Relaxed structures: monolayer PbI2 on Ru(10-10)

The learned potential PET-MAD placed the sheet on the contact. DFT then relaxed the sheet and the contact's outer planes.

The sheet on a slab of the contact (I16Pb8Ru120), relaxed in r2SCAN+rVV10:
144
Lattice="-9.1115 0 0 4.5557 -15.7815 0 0 0 30.1111" pbc="T T F"
Ru 2.088 -15.124 7.033
Ru -2.847 -13.809 7.033
Ru 1.329 -12.494 7.033
Ru -3.607 -11.179 7.033
Ru 0.569 -9.863 7.033
Ru -4.366 -8.548 7.033
Ru -0.19 -7.233 7.033
Ru -5.125 -5.918 7.033
Ru -0.949 -4.603 7.033
Ru -5.885 -3.288 7.033
Ru -1.708 -1.973 7.033
Ru -6.644 -0.658 7.033
Ru -0.38 -14.466 7.648
Ru 3.796 -13.151 7.648
Ru -1.139 -11.836 7.648
Ru 3.037 -10.521 7.648
Ru -1.898 -9.206 7.648
Ru 2.278 -7.891 7.648
Ru -2.658 -6.576 7.648
Ru 1.519 -5.261 7.648
Ru -3.417 -3.945 7.648
Ru 0.759 -2.63 7.648
Ru -4.176 -1.315 7.648
Ru 0 0 7.648
Ru -2.468 -15.124 9.187
Ru 1.708 -13.809 9.187
Ru -3.227 -12.494 9.187
Ru 0.949 -11.179 9.187
Ru -3.986 -9.863 9.187
Ru 0.19 -8.548 9.187
Ru -4.746 -7.233 9.187
Ru -0.57 -5.918 9.187
Ru -5.505 -4.603 9.187
Ru -1.329 -3.288 9.187
Ru -6.264 -1.973 9.187
Ru -2.088 -0.658 9.187
Ru 4.176 -14.466 9.932
Ru -0.759 -13.151 9.932
Ru 3.417 -11.836 9.932
Ru -1.519 -10.521 9.932
Ru 2.658 -9.206 9.932
Ru -2.278 -7.891 9.932
Ru 1.898 -6.576 9.932
Ru -3.037 -5.261 9.932
Ru 1.139 -3.945 9.932
Ru -3.796 -2.63 9.932
Ru 0.38 -1.315 9.932
Ru -4.556 0 9.932
Ru 2.088 -15.124 11.512
Ru -2.847 -13.809 11.512
Ru 1.329 -12.494 11.512
Ru -3.607 -11.179 11.512
Ru 0.569 -9.863 11.512
Ru -4.366 -8.548 11.512
Ru -0.19 -7.233 11.512
Ru -5.125 -5.918 11.512
Ru -0.949 -4.603 11.512
Ru -5.885 -3.288 11.512
Ru -1.708 -1.973 11.512
Ru -6.644 -0.658 11.512
Ru -0.38 -14.466 12.245
Ru 3.796 -13.151 12.245
Ru -1.139 -11.836 12.245
Ru 3.037 -10.521 12.245
Ru -1.898 -9.206 12.245
Ru 2.278 -7.891 12.245
Ru -2.658 -6.576 12.245
Ru 1.519 -5.261 12.245
Ru -3.417 -3.945 12.245
Ru 0.759 -2.63 12.245
Ru -4.176 -1.315 12.245
Ru 0 0 12.245
Ru -2.468 -15.124 13.83
Ru 1.708 -13.809 13.83
Ru -3.227 -12.494 13.83
Ru 0.949 -11.179 13.83
Ru -3.986 -9.863 13.83
Ru 0.19 -8.548 13.83
Ru -4.746 -7.233 13.83
Ru -0.57 -5.918 13.83
Ru -5.505 -4.603 13.83
Ru -1.329 -3.288 13.83
Ru -6.264 -1.973 13.83
Ru -2.088 -0.658 13.83
Ru 4.176 -14.466 14.582
Ru -0.759 -13.151 14.582
Ru 3.417 -11.836 14.582
Ru -1.519 -10.521 14.582
Ru 2.658 -9.206 14.582
Ru -2.278 -7.891 14.582
Ru 1.898 -6.576 14.582
Ru -3.037 -5.261 14.582
Ru 1.139 -3.945 14.582
Ru -3.796 -2.63 14.582
Ru 0.38 -1.315 14.582
Ru -4.556 0 14.582
Ru -4.378 -8.578 16.047
Ru 2.074 -15.136 16.084
Ru -2.82 -13.809 16.077
Ru 1.329 -12.495 16.084
Ru -3.636 -11.195 16.088
Ru 0.581 -9.864 16.086
Ru -0.194 -7.225 16.06
Ru -5.108 -5.917 16.082
Ru -0.934 -4.59 16.092
Ru -5.884 -3.285 16.082
Ru -1.717 -1.959 16.084
Ru -6.637 -0.648 16.09
Ru 3.789 -13.18 16.747
Ru -7.58 -5.25 16.738
Ru -4.555 -15.754 16.752
Ru -0.401 -14.474 16.782
Ru -1.097 -11.825 16.769
Ru 3.012 -10.544 16.803
Ru -1.906 -9.228 16.797
Ru -6.832 -7.875 16.796
Ru -2.67 -6.582 16.793
Ru -3.447 -3.948 16.799
Ru -8.346 -2.595 16.774
Ru -4.146 -1.31 16.773
Pb 0.065 -8.443 18.667
Pb -4.31 -7.878 18.701
I -1.919 -5.133 18.874
I -2.442 -10.979 18.983
I -4.623 -14.257 19.127
I -6.9 -5.764 19.228
I -4.58 -2.423 19.196
I 0.197 -14.098 19.343
I 0.351 -2.393 19.427
I 2.612 -10.587 19.461
Pb -2.201 -0.813 20.799
Pb -6.628 -0.688 21.026
Pb -4.162 -5.623 21.451
Pb -1.855 -12.79 21.674
Pb 2.631 -12.768 21.67
Pb 0.428 -5.322 21.841
I -1.925 -7.493 22.327
I -2.171 -3.286 22.706
I 0.266 -10.968 22.758
I -6.473 -3.151 22.82
I -4.504 -15.431 22.881
I -4.206 -11.086 22.863
I -6.485 -7.274 22.873
I 0.259 -15.274 23.026
